Relaxed surfaces of MoP2 (Cmc21)

Miller indices refer to the conventional cell with roughly a = 3.2 Å, b = 11.2 Å, c = 5.0 Å. A slab's termination, or an adsorbate's site, needn't be the most stable one. Unless it was free, the lattice is the bulk crystal's, which may come from another functional.

A (132) slab (12 Mo and 24 P atoms), relaxed in r2SCAN with the first 15 atoms held:
36
Lattice="7.3377 0 0 3.2499 6.9494 0 0 0 24.6059" pbc="T T F"
Mo 4.496 4.805 10.371
P 8.029 6.153 10.35
P 6.905 4.354 10.762
Mo 8.136 2.269 11.344
P 2.559 4.013 11.734
P 5.727 1.862 11.78
P 2.735 0.878 12.087
Mo 9.79 6.48 12.107
P 4.861 6.03 12.499
Mo 6.092 3.945 13.08
P 3.683 3.537 13.517
P 7.853 5.688 13.471
Mo 4.496 1.206 13.843
P 8.029 2.554 13.823
P 6.905 0.755 14.235
P 4.612 1.419 7.888
Mo 8.196 5.933 8.047
P 6.761 0.602 8.091
P 5.882 5.325 8.196
P 2.643 4.491 8.648
Mo 6.429 3.048 8.745
P 1.551 2.677 8.949
Mo 2.853 0.611 9.622
P 0.461 0.185 9.998
P 4.521 2.372 10.1
Mo 4.038 5.596 14.847
P 9.005 5.227 15.161
P 2.564 0.446 15.381
Mo 2.466 2.919 15.563
P 5.987 4.215 15.632
P 4.824 2.38 16.043
Mo 6.105 0.336 16.458
P 7.81 2.159 16.881
Mo 7.96 4.543 17.118
P 3.066 5.072 17.121
P 7.081 6.711 17.069

A (021) slab (8 Mo and 16 P atoms), relaxed in r2SCAN with the first 10 atoms held:
24
Lattice="3.162 0 0 -1.581 7.5071 0 0 0 29.3019" pbc="T T F"
P 0 6.814 11.856
Mo 1.581 5.061 12.623
Mo 0 0.78 13.094
P 1.581 2.684 13.426
P 0 5.177 14.552
P 0 7.328 14.75
P 1.581 2.638 15.586
Mo 0 0.885 16.352
Mo 0 4.111 16.824
P 1.581 6.016 17.156
P 0 0.078 7.884
P 0 3.515 7.972
Mo 1.581 1.736 8.942
Mo 1.581 4.939 9.356
P 0 6.853 9.685
P 0 1.839 10.825
P 0 3.992 10.984
P 1.581 1.027 18.316
P 1.581 3.178 18.513
P 1.581 5.998 19.301
Mo 0 4.322 20.113
Mo 0 7.448 20.514
P 0 1.8 20.84
P 1.581 5.519 21.716

A (043) slab (16 Mo and 32 P atoms), relaxed in r2SCAN with the first 18 atoms held:
48
Lattice="3.162 0 0 -1.581 19.5489 0 0 0 26.9407" pbc="T T F"
P 0 7.058 11.587
Mo 0 0.898 11.651
P 1.581 11.821 11.661
Mo 1.581 5.191 12.005
P 1.581 2.705 12.34
P 0 17.116 12.489
P 1.581 14.427 13.019
Mo 1.581 8.268 13.083
P 0 19.19 13.093
Mo 0 12.56 13.437
P 0 10.074 13.773
P 0 4.937 13.921
P 1.581 2.248 14.452
P 0 7.011 14.525
Mo 0 15.637 14.515
Mo 0 0.38 14.87
P 1.581 17.443 15.205
P 1.581 12.306 15.354
P 1.581 0.694 6.657
P 0 4.547 7.254
Mo 1.581 2.665 7.877
Mo 1.581 19.527 8.444
P 0 17.428 8.529
P 1.581 11.813 8.762
Mo 1.581 5.65 8.87
Mo 0 10.029 9.264
P 0 7.552 9.413
P 0 2.359 9.63
P 0 4.453 10.246
Mo 0 13.025 10.298
P 0 19.198 10.262
Mo 1.581 17.438 10.562
P 1.581 14.883 10.844
P 1.581 9.761 11.07
Mo 0 3.465 15.934
P 0 9.635 15.889
P 1.581 14.36 15.949
Mo 1.581 7.698 16.323
P 1.581 5.253 16.464
P 1.581 0.031 16.794
P 1.581 2.156 17.328
Mo 1.581 10.728 17.356
P 1.581 16.978 17.382
Mo 0 15.139 17.551
P 0 12.759 18.16
P 0 7.259 18.258
P 0 9.397 18.618
P 1.581 13.756 19.331

A (112) slab (12 Mo and 24 P atoms), relaxed in r2SCAN with the first 14 atoms held:
36
Lattice="5.8177 0 0 -1.7186 7.8772 0 0 0 25.759" pbc="T T F"
Mo -0.712 6.51 10.741
P 0.871 4.623 11.154
P 2.926 6.925 11.854
P -0.546 3.31 12.121
P 2.368 2.093 12.311
Mo 3.092 4.483 12.312
Mo 0.147 0.983 12.673
P 0.012 6.974 13.086
P 3.786 1.399 13.786
P 4.412 5.662 14.053
P 1.509 4.444 14.243
Mo 2.233 6.834 14.244
Mo -0.712 3.334 14.605
P 0.871 1.448 15.018
P 2.492 0.399 7.644
P 5.099 2.183 8.061
P -0.598 6.608 8.24
P 2.267 5.371 8.459
Mo 2.999 7.742 8.546
Mo 0.213 4.263 8.838
P 1.85 2.101 9.075
P 3.792 4.565 9.812
P 0.337 0.938 10.178
Mo 4.008 2.174 10.375
P 1.515 7.638 10.408
P 2.915 3.745 15.71
P 5.33 0.122 15.988
Mo 3.106 1.308 16.169
P 0.699 6.804 16.312
Mo 4.227 5.704 16.475
P 0.024 3.862 16.994
P 2.193 6.043 17.807
P 4.411 2.516 17.94
Mo 2.256 3.617 17.94
P 1.377 1.338 18.003
Mo 5.082 0.313 18.265

A (221) slab (16 Mo and 32 P atoms), relaxed in r2SCAN with the first 20 atoms held:
48
Lattice="5.8177 0 0 -0.8593 10.4549 0 0 0 26.6284" pbc="T T F"
Mo 3.952 0.803 11.088
P 2.368 4.485 11.217
P 5.272 5.604 11.734
P 0.871 7.232 11.657
P 3.786 3.09 12.06
Mo -0.712 9.031 12.359
Mo 3.092 6.474 12.543
P 1.509 10.155 12.673
P 0.871 2.448 13.113
P 5.272 0.82 13.189
P 2.926 8.76 13.516
Mo 5.106 4.247 13.815
Mo 3.092 1.689 13.999
P 1.509 5.371 14.129
P 4.412 6.49 14.645
P 0.012 8.118 14.568
P 2.926 3.976 14.971
Mo 4.246 9.917 15.271
Mo 2.233 7.359 15.455
P 1.509 0.586 15.584
P 2.724 0.663 7.246
P 0.261 9.654 7.482
Mo 1.149 2.365 8.145
Mo 3.969 10.406 8.263
P 3.097 3.574 8.446
P 0.287 4.66 8.692
P 1.717 6.322 8.854
P 4.697 2.179 9.013
Mo 0.162 8.211 9.449
Mo 3.878 5.549 9.655
P 2.382 9.275 9.74
P 1.745 1.576 10.258
P -0.543 10.401 10.337
P 3.806 7.829 10.483
Mo 0.12 3.385 10.9
P 0.033 3.356 16.072
P 4.442 1.716 16.172
P 2.072 9.665 16.387
Mo 4.229 5.166 16.686
Mo 2.246 2.577 16.892
P 0.658 6.276 17.352
P 4.983 8.968 17.517
P 3.509 7.332 17.575
P 2.177 4.738 17.816
Mo 4.351 0.361 18.1
Mo 1.458 8.48 18.229
P 0.646 1.413 18.472
P 2.292 0.212 19.312

A (023) slab (28 Mo and 56 P atoms), relaxed in r2SCAN with the first 30 atoms held:
84
Lattice="6.324 0 0 -1.581 17.525 0 0 0 25.6186" pbc="T T F"
P 1.581 11.589 11.58
P 4.743 11.589 11.58
P 1.581 14.743 11.601
P 4.743 14.743 11.601
P 1.581 1.624 11.938
P 4.743 1.624 11.938
Mo 1.581 17.236 11.885
Mo 4.743 17.236 11.885
P 0 4.361 12.083
P 3.162 4.361 12.083
Mo 1.581 7.795 12.087
Mo 4.743 7.795 12.087
P 0 6.223 13.177
P 3.162 6.223 13.177
P 0 9.377 13.198
P 3.162 9.377 13.198
Mo 0 11.87 13.483
Mo 3.162 11.87 13.483
P 1.581 13.783 13.535
P 4.743 13.783 13.535
Mo 0 2.43 13.685
Mo 3.162 2.43 13.685
P 0 16.52 13.681
P 3.162 16.52 13.681
P 1.581 0.857 14.775
P 4.743 0.857 14.775
P 1.581 4.011 14.796
P 4.743 4.011 14.796
Mo 1.581 6.504 15.081
Mo 4.743 6.504 15.081
P 3.179 8.64 7.144
P -0.03 8.66 7.136
P 0.251 3.075 7.214
P 2.373 2.785 7.524
P 2.993 4.985 8.342
Mo 1.564 7.121 8.269
P 0.089 5.042 8.378
P 4.745 12.273 8.526
Mo 4.742 7.781 8.749
Mo -0.077 10.375 8.772
Mo 3.24 10.376 8.769
Mo 0.049 1.243 8.925
P 1.584 12.125 8.867
P -0.441 15.077 8.875
P 3.653 15.091 8.859
Mo 3.131 1.142 8.992
P -0.083 17.04 9.87
P 3.299 17.042 9.868
P 4.726 2.626 10.001
P 1.607 2.632 10.084
Mo 4.728 5.158 10.224
P 0.111 6.999 10.316
P 3.043 6.993 10.3
Mo 1.576 5.104 10.354
P 1.582 9.707 10.463
P 4.742 9.702 10.463
Mo -0.026 13.135 10.468
Mo 3.192 13.144 10.466
P 0.002 8.43 15.132
P 3.16 8.431 15.132
P 1.581 11.143 15.246
P 4.743 11.145 15.251
Mo 0.001 14.581 15.278
Mo 3.162 14.58 15.279
P 1.582 12.976 16.348
P 4.743 12.976 16.352
Mo -0.001 1.135 16.517
Mo 3.162 1.135 16.514
P 1.582 16.167 16.469
P 4.742 16.166 16.464
P 1.58 2.91 16.732
P 4.744 2.912 16.732
P 0.001 5.667 16.848
P 3.162 5.667 16.848
Mo 1.581 9.219 16.873
Mo 4.743 9.218 16.871
P 0 7.617 17.842
P 3.162 7.617 17.842
P 0.002 10.864 17.899
P 3.16 10.864 17.9
Mo 0 13.24 18.117
Mo 3.162 13.24 18.117
P 1.582 15.022 18.391
P 4.743 15.02 18.385

A (133) slab (32 Mo and 64 P atoms), relaxed in r2SCAN with the first 36 atoms held:
96
Lattice="8.8799 0 0 -1.9932 14.5394 0 0 0 25.5519" pbc="T T F"
Mo 5.535 5.69 10.932
Mo 4.539 12.96 10.932
Mo 1.071 6.748 11.015
Mo 0.075 14.017 11.015
P 3.081 5.246 11.053
P 2.084 12.515 11.053
P 5.501 3.254 11.404
P 4.505 10.524 11.404
P 1.43 1.822 11.523
P 0.434 9.092 11.523
P 0.129 4.664 12.017
P -0.868 11.933 12.017
Mo 8.221 0.715 12.303
Mo 7.224 7.985 12.303
P 5.766 0.271 12.425
Mo 3.757 1.772 12.386
P 4.77 7.54 12.425
Mo 2.76 9.042 12.386
P 7.19 5.549 12.776
P 6.194 12.818 12.776
P 3.119 4.117 12.894
P 2.123 11.386 12.894
P 1.818 6.958 13.389
P 0.821 14.228 13.389
Mo 1.03 3.01 13.675
Mo 0.033 10.279 13.675
P 7.455 2.565 13.796
Mo 5.446 4.067 13.758
P 6.458 9.835 13.796
Mo 4.449 11.337 13.758
P 0.996 0.573 14.147
P -0.001 7.843 14.147
P 4.808 6.411 14.266
P 3.812 13.681 14.266
P 4.503 1.983 14.76
P 3.507 9.253 14.76
P 4.174 1.971 7.499
P 3.195 9.128 7.492
P 0.004 2.781 7.76
P 3.301 5.478 8.041
P 8.451 0.569 8.147
P 2.316 12.75 8.1
P 7.507 8.046 8.245
Mo 2.049 1.272 8.309
Mo 5.47 9.297 8.318
Mo 6.541 2.101 8.359
Mo 1.105 8.503 8.364
P 1.221 6.041 8.641
P 0.212 13.318 8.62
P 5.967 4.488 8.652
P 5.111 11.617 8.735
P 4.48 7.139 9.207
P 3.491 14.427 9.207
Mo 2.948 10.714 9.531
Mo 3.937 3.457 9.559
Mo -0.571 4.426 9.64
P 0.441 10.309 9.731
Mo -1.555 11.761 9.672
P 1.466 3.066 9.777
P 3.752 0.965 9.985
P 2.77 8.193 10.018
P 7.608 6.79 10.053
P 6.629 14.057 10.115
P 7.286 2.334 10.635
P 6.304 9.596 10.584
Mo 2.734 5.31 15.051
Mo 7.109 6.386 15.142
Mo 1.744 12.573 15.065
Mo 6.149 13.613 15.137
P 0.293 4.84 15.333
P -0.702 12.078 15.27
P 2.693 2.826 15.534
P 1.698 10.093 15.543
P 7.466 1.424 15.625
P 6.494 8.696 15.557
P 6.188 4.312 16.157
P 5.239 11.531 16.172
Mo 5.383 0.289 16.419
Mo 0.959 1.36 16.433
Mo 4.408 7.607 16.408
Mo -0.055 8.633 16.42
P 1.003 14.507 16.445
P 1.954 7.205 16.483
P 3.404 12.43 16.95
P 4.344 5.202 16.963
P 0.277 3.605 17.225
P -0.684 10.868 17.169
P 6.859 7.354 17.51
P 6.934 13.832 17.523
Mo 6.093 9.699 17.618
Mo 7.001 2.541 17.651
Mo 2.71 3.699 17.663
Mo 1.758 10.967 17.664
P 4.62 2.344 17.778
P 3.673 9.534 17.763
P 7.128 0.259 18.249

A (043) slab (32 Mo and 64 P atoms), relaxed in r2SCAN with the first 36 atoms held:
96
Lattice="6.324 0 0 -1.581 19.5489 0 0 0 26.0385" pbc="T T F"
Mo 0 12.56 11.103
Mo 3.162 12.56 11.103
P 0 10.074 11.438
P 3.162 10.074 11.438
P 0 4.937 11.587
P 3.162 4.937 11.587
P 1.581 2.248 12.117
P 4.743 2.248 12.117
P 0 7.011 12.191
P 3.162 7.011 12.191
Mo 0 15.637 12.181
Mo 3.162 15.637 12.181
Mo 0 0.38 12.535
Mo 3.162 0.38 12.535
P 1.581 17.443 12.87
P 4.743 17.443 12.87
P 1.581 12.306 13.019
P 4.743 12.306 13.019
P 0 9.617 13.549
P 3.162 9.617 13.549
Mo 0 3.457 13.613
Mo 3.162 3.457 13.613
P 1.581 14.38 13.623
P 4.743 14.38 13.623
Mo 1.581 7.75 13.967
Mo 4.743 7.75 13.967
P 1.581 5.263 14.303
P 4.743 5.263 14.303
P 1.581 0.126 14.452
P 4.743 0.126 14.452
Mo 1.581 10.827 15.045
Mo 4.743 10.827 15.045
P 1.581 16.986 14.982
P 4.743 16.986 14.982
P 1.581 2.2 15.056
P 4.743 2.2 15.056
P 6.186 1.046 6.795
P 4.817 15.195 7.146
P 1.715 15.385 7.268
P -0.309 19.08 7.597
P -0.019 5.376 7.77
P 3.199 19.204 7.794
Mo 1.437 17.445 8.309
Mo 4.695 17.229 8.381
P 3.149 3.48 8.523
P 5.198 9.85 8.646
Mo 3.262 14 8.624
P 1.141 9.864 8.66
Mo 0.035 14.8 8.949
P -0.001 6.968 9.185
P 3.167 7.012 9.235
Mo -0.02 0.806 9.345
Mo 3.196 0.969 9.322
P 1.579 12.023 9.26
P 4.728 11.982 9.276
Mo 1.612 5.169 9.697
Mo 4.705 5.159 9.707
P 1.456 2.7 9.962
P 4.839 2.685 9.994
P -0.057 17.085 10.128
P 3.074 17.121 10.16
P 4.641 14.411 10.647
Mo 1.578 8.269 10.702
Mo 4.753 8.263 10.694
P 1.716 14.412 10.654
P 0.028 19.21 10.736
P 3.144 19.186 10.768
Mo 0.002 15.132 15.415
Mo 3.162 15.143 15.427
P 0.002 12.604 15.833
P 3.161 12.607 15.834
P 0.002 7.45 15.884
P 3.16 7.45 15.882
P 1.579 4.807 16.349
P 4.745 4.763 16.445
P -0.007 9.506 16.502
P 3.17 9.507 16.5
Mo -0.001 18.234 16.476
Mo 3.161 18.236 16.478
Mo 0.038 2.958 16.766
Mo 3.124 2.96 16.763
P 0.003 0.524 17.092
P 3.157 0.525 17.086
P 1.576 14.791 17.346
P 4.748 14.793 17.345
Mo 0.022 5.961 17.832
Mo 3.138 5.96 17.832
P 1.584 16.924 17.828
P 4.74 16.927 17.836
P -0.012 11.937 17.952
P 3.174 11.936 17.951
Mo 1.582 10.137 18.132
Mo 4.743 10.135 18.157
P 1.582 7.748 18.395
P 4.742 7.675 18.494
P 1.581 3.966 18.565

A (133) slab (32 Mo and 64 P atoms), relaxed in r2SCAN with the first 36 atoms held:
96
Lattice="8.8799 0 0 -1.9932 14.5394 0 0 0 25.5905" pbc="T T F"
P 7.32 2.369 11.036
P 6.323 9.639 11.036
Mo 5.535 5.69 11.322
Mo 4.539 12.96 11.322
P 3.081 5.246 11.443
Mo 1.071 6.748 11.404
P 2.084 12.515 11.443
Mo 0.075 14.017 11.404
P 5.501 3.254 11.794
P 4.505 10.524 11.794
P 1.43 1.822 11.913
P 0.434 9.092 11.913
P 0.129 4.664 12.407
P -0.868 11.933 12.407
Mo 8.221 0.715 12.693
Mo 7.224 7.985 12.693
P 5.766 0.271 12.815
Mo 3.757 1.772 12.776
P 4.77 7.54 12.815
Mo 2.76 9.042 12.776
P 7.19 5.549 13.166
P 6.194 12.818 13.166
P 3.119 4.117 13.284
P 2.123 11.386 13.284
P 1.818 6.958 13.779
P 0.821 14.228 13.779
Mo 1.03 3.01 14.065
Mo 5.446 4.067 14.147
Mo 0.033 10.279 14.065
Mo 4.449 11.337 14.147
P 7.455 2.565 14.186
P 6.458 9.835 14.186
P 0.996 0.573 14.537
P -0.001 7.843 14.537
P 4.808 6.411 14.656
P 3.812 13.681 14.656
P 5.993 6.172 7.507
Mo 3.889 7.135 7.502
P 3.14 9.332 7.762
P 4.191 1.924 7.858
P -0.042 2.78 8.145
P -0.943 10.024 8.172
P 2.975 5.177 8.326
P 2.323 12.782 8.41
P 8.436 0.575 8.515
P 7.386 7.726 8.515
Mo 2.05 1.273 8.686
Mo 6.538 2.112 8.748
Mo 1.042 8.444 8.687
Mo 5.617 9.429 8.762
P 1.077 5.959 8.965
P 0.247 13.348 9.018
P 5.982 4.541 9.091
P 5.031 11.793 9.147
P 3.492 14.43 9.577
P 4.637 7.404 9.711
Mo 3.909 3.443 9.909
Mo 2.939 10.747 9.907
Mo -1.52 11.732 10.023
Mo -0.569 4.425 10.071
P 0.489 10.314 10.138
P 1.466 3.051 10.175
P 3.761 0.975 10.358
P 2.767 8.242 10.429
P 7.642 6.752 10.494
P 6.634 14.069 10.493
P 4.506 1.946 15.112
P 3.483 9.27 15.215
Mo 2.719 5.286 15.434
Mo 1.73 12.576 15.44
Mo 7.131 6.38 15.539
Mo 6.107 13.634 15.543
P 0.301 4.854 15.725
P -0.691 12.142 15.677
P 7.503 1.414 15.948
P 2.721 2.823 15.913
P 6.422 8.697 15.943
P 1.636 10.164 15.967
P 6.227 4.264 16.552
P 5.121 11.516 16.615
Mo 4.46 7.522 16.7
Mo 5.426 0.296 16.783
Mo 0.955 1.364 16.816
Mo -0.076 8.653 16.786
P 0.967 14.466 16.833
P 2.025 7.321 16.882
P 4.369 5.147 17.312
P 3.242 12.487 17.418
P -0.791 10.855 17.482
P 0.319 3.596 17.595
P 7.871 0.083 17.903
P 6.857 7.364 17.92
Mo 7.087 2.416 17.997
Mo 6.234 9.706 17.982
P 4.687 2.24 18.148
Mo 2.757 3.649 18.051
